Relaxed point defects in HfO2 (Pca21)

Each is one defect in a periodic cell, named by the atoms that it adds and removes. Nearby atoms may have rearranged, and its site needn't be the most stable one. Unless it was free, the lattice is the bulk crystal's, which may come from another functional.

Ti in place of one Hf atom (Hf31O64Ti, charge +2), loosely relaxed in r2SCAN:
96
Lattice="10.4936 0 0 5.2468 -10.0611 0 5.2468 0 -10.1195" pbc="T T T"
Hf 15.908 -8.879 -10.109
Hf 13.322 -6.07 -10.074
Hf 10.654 -3.872 -10.099
Hf 15.887 -3.804 -10.1
Hf 13.264 -1.176 -10.105
Hf 18.372 -6.13 -10.018
Ti 10.675 -9.184 -9.924
O 14.547 -9.872 -8.862
O 6.665 -0.214 -8.856
O 19.823 -9.924 -8.842
O 11.875 -5.225 -8.837
O 17.108 -5.171 -8.809
O 9.251 -4.841 -8.842
O 14.505 -4.823 -8.842
O 11.927 -0.149 -8.847
O 16.462 -7.825 -8.361
O 8.623 -7.25 -8.425
O 11.176 -7.969 -8.341
O 13.805 -7.197 -8.329
O 5.944 -2.849 -8.286
O 11.184 -2.849 -8.326
O 8.569 -2.157 -8.307
O 13.802 -2.171 -8.287
Hf 12.942 -8.871 -7.573
Hf 18.188 -8.87 -7.574
Hf 10.318 -6.233 -7.591
Hf 10.316 -1.172 -7.569
Hf 15.538 -6.197 -7.547
Hf 7.705 -3.822 -7.54
Hf 12.908 -3.84 -7.55
Hf 5.064 -1.217 -7.517
O 9.054 -9.883 -6.325
O 14.313 -9.872 -6.321
O 6.434 -5.204 -6.311
O 11.673 -5.221 -6.305
O 9.063 -4.866 -6.318
O 14.294 -4.845 -6.306
O 6.447 -0.179 -6.319
O 11.688 -0.181 -6.318
O 7.138 -7.863 -5.848
O 12.392 -7.87 -5.794
O 9.756 -7.231 -5.821
O 15.007 -7.205 -5.784
O 12.384 -2.852 -5.773
O 7.15 -2.837 -5.765
O 4.516 -2.176 -5.753
O 9.769 -2.185 -5.78
Hf 10.66 -8.884 -5.053
Hf 15.897 -8.885 -5.067
Hf 8.034 -6.215 -5.061
Hf 5.411 -3.846 -5.052
Hf 13.268 -1.184 -5.051
Hf 13.269 -6.203 -5.029
Hf 10.65 -3.856 -5.033
Hf 8.042 -1.158 -5.041
O 9.267 -9.871 -3.796
O 14.537 -9.864 -3.779
O 6.663 -5.199 -3.801
O 11.916 -5.215 -3.761
O 9.278 -4.853 -3.783
O 14.535 -4.82 -3.783
O 6.654 -0.179 -3.79
O 11.898 -0.2 -3.781
O 6.035 -7.853 -3.365
O 11.225 -7.865 -3.26
O 8.591 -7.225 -3.271
O 13.901 -7.22 -3.214
O 11.208 -2.859 -3.213
O 5.957 -2.845 -3.249
O 3.317 -2.179 -3.237
O 8.587 -2.152 -3.228
Hf 7.706 -8.927 -2.6
Hf 5.167 -6.168 -2.637
Hf 12.958 -8.882 -2.52
Hf 10.307 -6.205 -2.525
Hf 12.943 -3.866 -2.499
Hf 7.699 -3.823 -2.524
Hf 5.071 -1.175 -2.533
Hf 10.317 -1.155 -2.505
O 9.041 -9.861 -1.263
O 6.469 -5.187 -1.276
O 9.084 -4.795 -1.252
O 6.438 -0.171 -1.255
O 14.338 -9.827 -1.204
O 11.645 -5.208 -1.224
O 3.843 -5.106 -1.238
O 1.202 -0.154 -1.214
O 6.935 -7.752 -0.76
O 5.455 -7.535 -0.843
O 4.515 -2.227 -0.759
O 12.453 -7.84 -0.737
O 9.658 -7.241 -0.741
O 1.933 -2.888 -0.691
O 7.157 -2.851 -0.706
O 9.789 -2.131 -0.697
Hf 2.822 -1.192 0

Ti in place of one Hf atom (Hf31O64Ti, charge -2, atomic moments summing to 1.7 μB), loosely relaxed in r2SCAN:
96
Lattice="10.4936 0 0 5.2468 -10.0611 0 5.2468 0 -10.1195" pbc="T T T"
Ti 10.72 -8.896 -10.069
Hf 18.578 -6.233 -10.117
Hf 15.92 -3.866 -10.1
Hf 10.656 -3.839 -10.11
Hf 13.311 -1.146 -10.109
O 14.505 -9.874 -8.866
O 11.912 -5.212 -8.852
O 11.868 -0.207 -8.863
O 19.705 -9.88 -8.828
O 17.155 -5.232 -8.847
O 9.291 -4.842 -8.848
O 14.532 -4.847 -8.847
O 6.65 -0.274 -8.783
O 16.444 -7.902 -8.306
O 8.566 -7.189 -8.282
O 13.834 -7.213 -8.322
O 5.938 -2.882 -8.286
O 11.2 -2.861 -8.294
O 8.581 -2.191 -8.3
O 13.827 -2.193 -8.305
O 11.231 -7.872 -8.238
Hf 12.902 -8.888 -7.6
Hf 18.208 -8.91 -7.617
Hf 10.327 -6.224 -7.586
Hf 15.571 -6.211 -7.597
Hf 7.692 -3.863 -7.584
Hf 12.947 -3.859 -7.582
Hf 10.303 -1.172 -7.598
Hf 5.072 -1.137 -7.616
O 9.08 -9.87 -6.31
O 14.324 -9.88 -6.338
O 6.443 -5.222 -6.316
O 11.699 -5.216 -6.316
O 9.069 -4.841 -6.311
O 14.323 -4.845 -6.32
O 6.445 -0.187 -6.289
O 11.71 -0.199 -6.341
O 7.176 -7.889 -5.798
O 9.799 -7.197 -5.762
O 15.033 -7.207 -5.797
O 7.168 -2.857 -5.772
O 12.417 -2.86 -5.766
O 4.54 -2.176 -5.771
O 9.795 -2.171 -5.779
O 12.425 -7.893 -5.748
Hf 15.924 -8.888 -5.081
Hf 8.048 -1.168 -5.052
Hf 10.669 -8.884 -5.038
Hf 8.041 -6.212 -5.045
Hf 13.299 -6.207 -5.045
Hf 5.421 -3.855 -5.042
Hf 10.665 -3.851 -5.044
Hf 13.298 -1.17 -5.048
O 9.297 -9.891 -3.795
O 14.548 -9.865 -3.814
O 6.695 -5.189 -3.79
O 11.92 -5.212 -3.791
O 14.549 -4.854 -3.782
O 9.306 -4.847 -3.787
O 6.681 -0.183 -3.778
O 11.901 -0.174 -3.812
O 5.961 -7.853 -3.321
O 8.594 -7.216 -3.265
O 13.817 -7.208 -3.256
O 8.589 -2.179 -3.266
O 11.201 -7.889 -3.235
O 11.2 -2.851 -3.237
O 5.953 -2.841 -3.246
O 3.329 -2.175 -3.241
Hf 7.654 -8.873 -2.489
Hf 12.969 -8.896 -2.506
Hf 5.071 -6.241 -2.466
Hf 10.322 -6.209 -2.518
Hf 12.941 -3.852 -2.508
Hf 7.705 -3.839 -2.516
Hf 5.075 -1.16 -2.513
Hf 10.337 -1.136 -2.489
O 14.277 -9.952 -1.32
O 9.098 -9.846 -1.266
O 6.444 -5.175 -1.262
O 11.703 -5.225 -1.266
O 3.829 -4.806 -1.255
O 9.068 -4.849 -1.265
O 1.302 -0.278 -1.288
O 6.438 -0.18 -1.261
O 7.188 -7.817 -0.807
O 12.401 -7.901 -0.706
O 4.503 -7.164 -0.744
O 9.805 -7.187 -0.712
O 1.926 -2.887 -0.687
O 7.156 -2.836 -0.716
O 4.53 -2.155 -0.712
O 9.789 -2.202 -0.714
Hf 10.652 -8.887 -0.002
Hf 8.021 -6.213 -0.001
Hf 2.757 -1.138 -0.002

Ti in place of one Hf atom (Hf31O64Ti, charge -1, atomic moments summing to 0.9 μB), relaxed in r2SCAN:
96
Lattice="10.4936 0 0 5.2468 -10.0611 0 5.2468 0 -10.1195" pbc="T T T"
Ti 10.707 -8.857 -10.073
Hf 15.903 -8.892 -10.116
Hf 13.273 -6.219 -10.103
Hf 18.557 -6.233 -10.1
Hf 10.664 -3.851 -10.106
Hf 15.915 -3.864 -10.105
Hf 13.303 -1.155 -10.118
O 14.522 -9.875 -8.861
O 19.757 -9.857 -8.872
O 11.895 -0.193 -8.859
O 11.923 -5.203 -8.845
O 17.163 -5.218 -8.846
O 9.297 -4.843 -8.843
O 14.542 -4.845 -8.843
O 6.658 -0.18 -8.847
O 11.224 -7.86 -8.279
O 16.449 -7.891 -8.309
O 8.57 -7.189 -8.278
O 13.836 -7.205 -8.304
O 11.202 -2.853 -8.303
O 5.955 -2.849 -8.307
O 8.575 -2.175 -8.306
O 13.828 -2.17 -8.305
Hf 12.925 -8.881 -7.591
Hf 18.205 -8.898 -7.604
Hf 10.329 -6.211 -7.577
Hf 15.577 -6.207 -7.582
Hf 7.699 -3.856 -7.578
Hf 12.951 -3.849 -7.577
Hf 10.313 -1.17 -7.592
Hf 5.075 -1.138 -7.618
O 9.081 -9.871 -6.329
O 14.326 -9.875 -6.333
O 6.445 -5.214 -6.315
O 11.699 -5.212 -6.315
O 9.068 -4.843 -6.308
O 14.321 -4.844 -6.314
O 6.451 -0.185 -6.32
O 11.707 -0.191 -6.332
O 7.169 -7.889 -5.787
O 12.415 -7.889 -5.765
O 9.794 -7.201 -5.761
O 15.035 -7.207 -5.781
O 7.165 -2.856 -5.773
O 12.412 -2.857 -5.77
O 4.541 -2.173 -5.784
O 9.792 -2.174 -5.785
Hf 15.919 -8.891 -5.065
Hf 8.048 -1.174 -5.054
Hf 13.298 -1.173 -5.054
Hf 10.666 -8.889 -5.047
Hf 8.038 -6.211 -5.042
Hf 13.294 -6.206 -5.044
Hf 5.418 -3.851 -5.045
Hf 10.663 -3.852 -5.041
O 9.293 -9.888 -3.797
O 14.544 -9.875 -3.81
O 6.677 -5.21 -3.783
O 11.918 -5.217 -3.789
O 9.299 -4.855 -3.783
O 14.545 -4.858 -3.781
O 6.672 -0.188 -3.791
O 11.908 -0.185 -3.798
O 5.956 -7.877 -3.274
O 3.33 -2.185 -3.251
O 8.584 -2.187 -3.264
O 11.194 -7.892 -3.243
O 8.574 -7.215 -3.241
O 13.818 -7.211 -3.245
O 5.952 -2.854 -3.244
O 11.2 -2.857 -3.236
Hf 7.669 -8.891 -2.496
Hf 12.956 -8.899 -2.515
Hf 5.069 -6.233 -2.488
Hf 10.318 -6.214 -2.514
Hf 7.702 -3.852 -2.515
Hf 12.942 -3.862 -2.511
Hf 5.072 -1.175 -2.519
Hf 10.325 -1.152 -2.497
O 9.079 -9.874 -1.266
O 14.281 -9.931 -1.31
O 6.443 -5.218 -1.252
O 11.693 -5.224 -1.26
O 3.824 -4.856 -1.251
O 9.064 -4.857 -1.254
O 1.234 -0.216 -1.263
O 6.432 -0.184 -1.264
O 7.169 -7.891 -0.721
O 12.401 -7.896 -0.712
O 4.518 -7.236 -0.707
O 9.784 -7.205 -0.712
O 1.922 -2.872 -0.708
O 7.157 -2.85 -0.72
O 4.528 -2.178 -0.72
O 9.785 -2.196 -0.716
Hf 2.766 -1.157 -0.001

Ti in place of one Hf atom (Hf63O128Ti), relaxed in r2SCAN:
192
Lattice="0 10.0611 10.1195 0 10.0611 -10.1195 -10.4936 10.0611 0" pbc="T T T"
O -1.153 10.294 -8.91
O -3.825 14.9 -8.856
O -6.451 15.276 -8.85
O -9.066 19.94 -8.844
O -1.931 12.938 -8.279
O -7.163 17.949 -8.304
Hf -0.162 8.917 -7.616
Hf -2.789 11.241 -7.588
Hf -5.422 13.915 -7.577
Hf -8.045 16.267 -7.58
O -1.413 10.25 -6.345
O -4.043 14.905 -6.323
O -6.667 15.274 -6.319
O -9.287 19.94 -6.325
O -0.703 7.891 -5.785
O -3.331 12.233 -5.776
O -5.955 12.915 -5.769
O -0.706 12.913 -5.783
O -8.576 17.265 -5.772
O -3.331 17.264 -5.778
O -5.954 17.947 -5.774
O -8.591 22.308 -5.802
Hf -2.444 8.887 -5.061
Hf -2.452 13.915 -5.054
Hf -10.326 16.275 -5.053
Hf -7.697 18.948 -5.054
Hf -10.321 21.295 -5.056
Hf -5.074 11.23 -5.049
Hf -7.701 13.913 -5.046
Hf -5.075 16.264 -5.05
O -1.198 5.21 -3.784
O -3.828 9.871 -3.795
O -6.453 10.247 -3.788
O -1.207 10.243 -3.802
O -9.082 14.9 -3.785
O -3.83 14.904 -3.793
O -6.454 15.274 -3.79
O -1.206 15.274 -3.792
O -9.079 19.935 -3.795
O -3.831 19.934 -3.795
O -6.456 20.307 -3.794
O -9.077 24.967 -3.792
O -1.916 7.876 -3.253
O -1.918 17.948 -3.253
O -9.787 22.295 -3.251
O -7.169 22.975 -3.25
O -4.543 12.234 -3.244
O -7.174 12.916 -3.232
O -1.917 12.912 -3.249
O -9.787 17.264 -3.243
O -4.544 17.265 -3.246
O -7.169 17.943 -3.247
Hf -0.161 3.847 -2.526
Hf -2.791 6.193 -2.513
Hf -5.422 8.881 -2.52
Hf -0.177 8.882 -2.526
Hf -8.061 11.24 -2.498
Hf -2.8 11.233 -2.525
Hf -5.423 13.915 -2.519
Hf -0.174 13.915 -2.523
Hf -8.043 16.263 -2.52
Hf -2.797 16.27 -2.52
Hf -5.423 18.947 -2.523
Hf -8.046 21.295 -2.522
O -4.048 9.874 -1.261
O -6.681 10.238 -1.261
O -1.421 10.239 -1.268
O -9.294 14.885 -1.254
O -4.046 14.904 -1.259
O -6.669 15.274 -1.26
O -1.421 15.272 -1.263
O -9.294 19.93 -1.263
O -4.062 19.942 -1.265
O -6.673 20.305 -1.262
O -9.291 24.969 -1.261
O -1.416 5.15 -1.25
O -0.669 2.741 -0.672
O -3.324 7.196 -0.714
O -5.953 7.886 -0.711
O -0.713 7.867 -0.725
O -8.596 12.221 -0.677
O -3.332 12.235 -0.716
O -5.966 12.906 -0.717
O -0.709 12.914 -0.716
O -8.578 17.258 -0.715
O -3.333 17.273 -0.72
O -5.959 17.944 -0.717
O -0.713 17.935 -0.72
O -8.58 22.296 -0.717
O -3.329 22.297 -0.714
O -5.958 22.976 -0.717
O -8.584 27.346 -0.728
Hf -2.46 3.836 0.032
Hf -5.078 6.205 0.006
Hf -7.712 8.897 0.018
Hf -2.451 8.882 0.007
Hf -5.074 11.235 0.011
Ti -10.28 11.295 0.032
Hf -7.699 13.914 0.018
Hf -2.453 13.917 0.01
Hf -10.319 16.258 0.011
Hf -5.071 16.269 0.009
Hf -7.7 18.943 0.009
Hf -2.439 18.968 -0.003
Hf -10.322 21.295 0.007
Hf -5.079 21.296 0.008
Hf -7.699 23.978 0.009
Hf -10.322 26.33 0.008
O -1.196 5.21 1.27
O -3.827 9.874 1.266
O -6.447 10.248 1.269
O -1.206 10.242 1.263
O -9.074 14.905 1.273
O -3.824 14.912 1.27
O -6.449 15.276 1.27
O -1.205 15.283 1.271
O -9.076 19.935 1.269
O -3.818 19.946 1.266
O -6.449 20.305 1.267
O -9.076 24.966 1.27
O -4.539 7.202 1.814
O -1.915 7.882 1.81
O -9.798 12.227 1.754
O -4.539 12.238 1.813
O -7.165 12.919 1.818
O -1.916 12.917 1.815
O -9.786 17.266 1.811
O -4.536 17.27 1.816
O -7.162 17.946 1.815
O -1.911 17.974 1.814
O -9.789 22.295 1.816
O -4.54 22.301 1.811
O -7.165 22.976 1.815
O -9.783 27.334 1.809
Hf -0.169 3.851 2.537
Hf -2.794 6.203 2.54
Hf -5.417 8.884 2.539
Hf -0.171 8.885 2.538
Hf -8.044 11.23 2.526
Hf -2.795 11.235 2.538
Hf -5.415 13.92 2.542
Hf -0.172 13.917 2.54
Hf -8.042 16.267 2.543
Hf -2.789 16.28 2.538
Hf -5.415 18.948 2.541
Hf -8.042 21.295 2.539
O -1.416 5.215 3.796
O -4.042 9.878 3.795
O -6.667 10.247 3.792
O -1.415 10.247 3.791
O -9.291 14.908 3.799
O -4.038 14.908 3.8
O -6.663 15.279 3.799
O -1.418 15.279 3.801
O -9.286 19.932 3.805
O -4.037 19.936 3.794
O -6.662 20.308 3.798
O -9.292 24.969 3.802
O -0.708 7.886 4.339
O -3.329 12.237 4.345
O -5.954 12.918 4.345
O -0.707 12.916 4.347
O -8.575 17.268 4.347
O -3.329 17.269 4.343
O -5.951 17.948 4.347
O -8.575 22.296 4.341
Hf -2.45 8.886 5.066
Hf -5.076 11.236 5.069
Hf -7.7 13.918 5.064
Hf -2.448 13.917 5.073
Hf -10.322 16.271 5.074
Hf -5.072 16.267 5.072
Hf -7.695 18.95 5.075
Hf -10.319 21.295 5.068
O -1.207 10.249 6.315
O -3.825 14.905 6.331
O -6.452 15.275 6.326
O -9.073 19.933 6.351
O -4.545 12.237 6.871
O -1.908 12.917 6.89
O -9.792 17.271 6.878
O -4.537 17.259 6.882
O -7.159 17.944 6.872
O -9.783 22.304 6.861
Hf -0.182 8.907 7.621
Hf -2.793 11.228 7.599
Hf -5.421 13.915 7.598
Hf -8.05 16.268 7.595
O -1.454 10.217 8.825
O -4.047 14.901 8.86
O -6.67 15.278 8.857
O -9.348 20.003 8.902

Ti in place of one Hf atom (Hf31O64Ti, charge +2), loosely relaxed in HSE06:
96
Lattice="10.4936 0 0 5.2468 -10.0611 0 5.2468 0 -10.1195" pbc="T T T"
Hf 15.915 -8.874 -10.103
Hf 13.329 -6.078 -10.067
Hf 10.66 -3.869 -10.092
Hf 15.891 -3.8 -10.098
Hf 8.074 -1.196 -10.117
Hf 13.27 -1.175 -10.102
Hf 18.367 -6.127 -10.012
Ti 10.687 -9.188 -9.914
O 14.552 -9.876 -8.86
O 19.843 -9.924 -8.85
O 6.669 -0.203 -8.862
O 11.88 -5.222 -8.834
O 17.11 -5.164 -8.806
O 9.252 -4.846 -8.842
O 14.509 -4.827 -8.839
O 11.936 -0.14 -8.844
O 11.177 -7.973 -8.355
O 16.466 -7.816 -8.365
O 8.623 -7.252 -8.431
O 13.808 -7.201 -8.333
O 5.948 -2.842 -8.294
O 11.189 -2.841 -8.331
O 8.574 -2.163 -8.315
O 13.806 -2.175 -8.295
Hf 12.936 -8.866 -7.567
Hf 18.184 -8.864 -7.567
Hf 10.311 -6.236 -7.591
Hf 10.311 -1.173 -7.563
Hf 15.534 -6.198 -7.538
Hf 7.699 -3.819 -7.535
Hf 12.902 -3.838 -7.545
Hf 5.059 -1.219 -7.513
O 9.047 -9.891 -6.325
O 14.306 -9.877 -6.318
O 6.429 -5.199 -6.306
O 11.665 -5.216 -6.303
O 9.055 -4.875 -6.319
O 14.287 -4.851 -6.305
O 6.442 -0.173 -6.319
O 11.682 -0.174 -6.314
O 7.132 -7.856 -5.853
O 12.387 -7.861 -5.802
O 9.75 -7.241 -5.833
O 15 -7.213 -5.79
O 7.142 -2.829 -5.774
O 12.375 -2.847 -5.781
O 4.509 -2.184 -5.763
O 9.762 -2.192 -5.788
Hf 10.665 -8.882 -5.05
Hf 15.9 -8.882 -5.06
Hf 8.039 -6.219 -5.055
Hf 13.273 -6.204 -5.023
Hf 10.65 -3.855 -5.027
Hf 5.415 -3.845 -5.046
Hf 8.044 -1.16 -5.035
Hf 13.268 -1.186 -5.049
O 9.269 -9.877 -3.796
O 14.538 -9.868 -3.777
O 6.664 -5.199 -3.794
O 11.918 -5.211 -3.76
O 9.28 -4.86 -3.781
O 14.542 -4.827 -3.782
O 6.656 -0.174 -3.788
O 11.903 -0.196 -3.778
O 6.043 -7.848 -3.368
O 11.227 -7.857 -3.27
O 8.596 -7.236 -3.279
O 5.963 -2.84 -3.257
O 13.906 -7.226 -3.22
O 11.212 -2.852 -3.222
O 3.323 -2.185 -3.247
O 8.592 -2.158 -3.236
Hf 7.705 -8.93 -2.596
Hf 5.164 -6.172 -2.628
Hf 12.953 -8.88 -2.515
Hf 10.301 -6.208 -2.519
Hf 12.94 -3.866 -2.498
Hf 7.695 -3.822 -2.515
Hf 5.068 -1.178 -2.528
Hf 10.313 -1.154 -2.499
O 9.041 -9.871 -1.263
O 6.466 -5.18 -1.27
O 6.433 -0.164 -1.253
O 14.332 -9.834 -1.204
O 11.642 -5.201 -1.222
O 3.835 -5.111 -1.237
O 9.081 -4.8 -1.246
O 1.199 -0.147 -1.204
O 6.93 -7.747 -0.768
O 5.478 -7.544 -0.839
O 4.512 -2.233 -0.764
O 12.453 -7.832 -0.743
O 9.662 -7.244 -0.746
O 1.927 -2.881 -0.701
O 7.154 -2.841 -0.715
O 9.785 -2.137 -0.706

Ti in place of one Hf atom (Hf31O64Ti), loosely relaxed in HSE06:
96
Lattice="10.4936 0 0 5.2468 -10.0611 0 5.2468 0 -10.1195" pbc="T T T"
Hf 15.911 -8.886 -10.103
Ti 10.711 -8.822 -10.083
Hf 13.284 -6.213 -10.093
Hf 18.532 -6.231 -10.076
Hf 10.672 -3.852 -10.099
Hf 15.913 -3.856 -10.103
Hf 8.027 -1.173 -10.092
Hf 13.306 -1.162 -10.117
O 14.549 -9.888 -8.853
O 19.844 -9.836 -8.912
O 11.927 -5.203 -8.836
O 17.174 -5.211 -8.848
O 9.307 -4.858 -8.844
O 14.545 -4.853 -8.843
O 6.679 -0.175 -8.841
O 11.935 -0.168 -8.848
O 11.191 -7.891 -8.38
O 16.455 -7.874 -8.32
O 8.575 -7.192 -8.284
O 13.829 -7.214 -8.31
O 5.968 -2.845 -8.321
O 11.217 -2.842 -8.319
O 8.59 -2.185 -8.315
O 13.842 -2.157 -8.317
Hf 12.94 -8.89 -7.587
Hf 18.202 -8.876 -7.58
Hf 10.327 -6.21 -7.571
Hf 15.566 -6.209 -7.566
Hf 7.699 -3.851 -7.569
Hf 12.951 -3.837 -7.569
Hf 10.325 -1.176 -7.573
Hf 5.088 -1.148 -7.61
O 9.077 -9.881 -6.343
O 14.318 -9.882 -6.329
O 6.443 -5.207 -6.315
O 11.694 -5.201 -6.313
O 9.071 -4.856 -6.315
O 14.313 -4.853 -6.312
O 6.45 -0.174 -6.32
O 11.701 -0.18 -6.313
O 7.157 -7.881 -5.789
O 12.39 -7.866 -5.812
O 9.781 -7.216 -5.785
O 15.025 -7.215 -5.78
O 7.16 -2.852 -5.781
O 12.405 -2.844 -5.784
O 4.538 -2.176 -5.795
O 9.783 -2.183 -5.791
Hf 10.668 -8.887 -5.042
Hf 15.918 -8.887 -5.046
Hf 8.044 -6.212 -5.041
Hf 13.29 -6.211 -5.041
Hf 5.417 -3.842 -5.044
Hf 10.669 -3.849 -5.035
Hf 8.049 -1.178 -5.047
Hf 13.302 -1.176 -5.048
O 9.29 -9.886 -3.794
O 14.542 -9.885 -3.803
O 6.667 -5.215 -3.78
O 11.923 -5.209 -3.783
O 9.295 -4.861 -3.786
O 14.549 -4.862 -3.781
O 6.671 -0.182 -3.792
O 11.919 -0.187 -3.765
O 5.962 -7.877 -3.266
O 11.206 -7.876 -3.263
O 5.96 -2.851 -3.252
O 3.339 -2.197 -3.266
O 8.587 -2.19 -3.263
O 8.573 -7.219 -3.244
O 13.836 -7.219 -3.242
O 11.207 -2.852 -3.244
Hf 7.673 -8.881 -2.492
Hf 12.944 -8.895 -2.514
Hf 5.083 -6.216 -2.52
Hf 10.315 -6.214 -2.511
Hf 12.94 -3.859 -2.507
Hf 7.696 -3.849 -2.511
Hf 5.061 -1.185 -2.515
Hf 10.312 -1.16 -2.496
O 9.041 -9.903 -1.26
O 14.277 -9.92 -1.294
O 11.685 -5.212 -1.252
O 9.059 -4.863 -1.253
O 6.42 -0.175 -1.258
O 6.438 -5.227 -1.245
O 3.818 -4.924 -1.249
O 1.133 -0.111 -1.209
O 7.133 -7.9 -0.683
O 12.404 -7.879 -0.724
O 4.579 -7.339 -0.674
O 9.763 -7.227 -0.729
O 1.905 -2.84 -0.735
O 7.156 -2.848 -0.727
O 4.519 -2.205 -0.735
O 9.776 -2.199 -0.729

Ti in place of one Hf atom (Hf31O64Ti, charge -1, atomic moments summing to 0.9 μB), relaxed in HSE06:
96
Lattice="10.4936 0 0 5.2468 -10.0611 0 5.2468 0 -10.1195" pbc="T T T"
Ti 10.714 -8.858 -10.063
Hf 15.906 -8.89 -10.111
Hf 13.277 -6.22 -10.101
Hf 18.563 -6.235 -10.099
Hf 15.919 -3.864 -10.1
Hf 10.666 -3.848 -10.102
Hf 8.016 -1.158 -10.116
Hf 13.305 -1.159 -10.114
O 14.524 -9.879 -8.859
O 19.76 -9.865 -8.87
O 11.899 -0.188 -8.859
O 11.926 -5.198 -8.845
O 17.168 -5.213 -8.844
O 14.545 -4.85 -8.842
O 9.3 -4.848 -8.843
O 6.659 -0.174 -8.845
O 11.229 -7.856 -8.278
O 16.454 -7.885 -8.316
O 8.576 -7.198 -8.288
O 13.84 -7.211 -8.311
O 5.959 -2.842 -8.315
O 11.206 -2.847 -8.31
O 8.578 -2.181 -8.312
O 13.832 -2.178 -8.313
Hf 12.922 -8.879 -7.583
Hf 18.2 -8.897 -7.599
Hf 10.324 -6.212 -7.57
Hf 15.572 -6.208 -7.577
Hf 7.694 -3.854 -7.574
Hf 12.947 -3.849 -7.573
Hf 10.309 -1.171 -7.587
Hf 5.07 -1.143 -7.61
O 9.077 -9.877 -6.326
O 14.322 -9.882 -6.33
O 6.442 -5.208 -6.314
O 11.694 -5.207 -6.313
O 14.317 -4.85 -6.314
O 9.064 -4.847 -6.307
O 6.447 -0.18 -6.318
O 11.704 -0.186 -6.332
O 7.166 -7.882 -5.793
O 12.414 -7.884 -5.766
O 9.79 -7.207 -5.767
O 15.032 -7.213 -5.787
O 7.16 -2.85 -5.78
O 12.408 -2.851 -5.777
O 4.537 -2.18 -5.79
O 9.787 -2.182 -5.792
Hf 15.924 -8.89 -5.06
Hf 10.672 -8.887 -5.041
Hf 8.044 -6.212 -5.037
Hf 13.3 -6.207 -5.039
Hf 5.422 -3.852 -5.039
Hf 10.668 -3.851 -5.035
Hf 8.054 -1.177 -5.047
Hf 13.303 -1.175 -5.049
O 9.297 -9.893 -3.795
O 14.549 -9.882 -3.808
O 6.684 -5.202 -3.784
O 11.923 -5.211 -3.787
O 9.303 -4.859 -3.782
O 14.55 -4.864 -3.778
O 6.678 -0.182 -3.789
O 11.915 -0.178 -3.799
O 5.958 -7.874 -3.277
O 13.823 -7.219 -3.253
O 5.957 -2.846 -3.252
O 3.334 -2.19 -3.258
O 8.588 -2.194 -3.27
O 11.198 -7.885 -3.249
O 8.578 -7.22 -3.248
O 11.205 -2.849 -3.244
Hf 7.663 -8.889 -2.49
Hf 12.95 -8.897 -2.51
Hf 5.064 -6.238 -2.48
Hf 10.314 -6.215 -2.51
Hf 7.697 -3.851 -2.512
Hf 12.938 -3.859 -2.507
Hf 5.068 -1.175 -2.514
Hf 10.323 -1.153 -2.491
O 9.074 -9.878 -1.264
O 14.273 -9.939 -1.309
O 6.438 -5.21 -1.251
O 11.689 -5.218 -1.259
O 3.819 -4.859 -1.251
O 9.058 -4.862 -1.255
O 1.231 -0.209 -1.26
O 6.427 -0.178 -1.262
O 7.163 -7.883 -0.725
O 12.395 -7.89 -0.719
O 4.514 -7.242 -0.716
O 9.78 -7.211 -0.719
O 1.916 -2.865 -0.715
O 7.151 -2.844 -0.728
O 4.523 -2.182 -0.727
O 9.781 -2.202 -0.723
